Relaxed point defects in VTcSi4 (Cmmm)

Each is one defect in a periodic cell, named by the atoms that it adds and removes. Nearby atoms may have rearranged, and its site needn't be the most stable one. Unless it was free, the lattice is the bulk crystal's, which may come from another functional.

One interstitial H atom (HSi12Tc3V3), relaxed in r2SCAN with the lattice free:
19
Lattice="4.4692 -0.0003 -4.4565 -13.4328 0.0048 -0.0255 20.1479 3.8278 0.0371" pbc="T T T"
Si -2.241 1.265 -4.456
Si 2.201 1.239 -4.406
Si 6.719 1.243 -4.426
Si 8.93 2.512 -4.418
Si 13.411 2.504 -4.41
V 11.17 3.806 -4.411
V 15.649 3.798 -4.4
V 20.127 3.792 -4.396
Si 4.562 2.474 -4.328
Si 11.078 2.528 -2.281
Si -4.517 1.198 -2.196
Si -0.009 1.198 -2.214
Si 4.441 1.205 -2.179
Si 2.222 2.559 -2.192
Si 6.695 2.565 -2.184
Tc 8.934 3.798 -2.18
Tc 13.42 3.798 -2.185
Tc 17.885 3.806 -2.165
H 12.25 2.935 -1.013
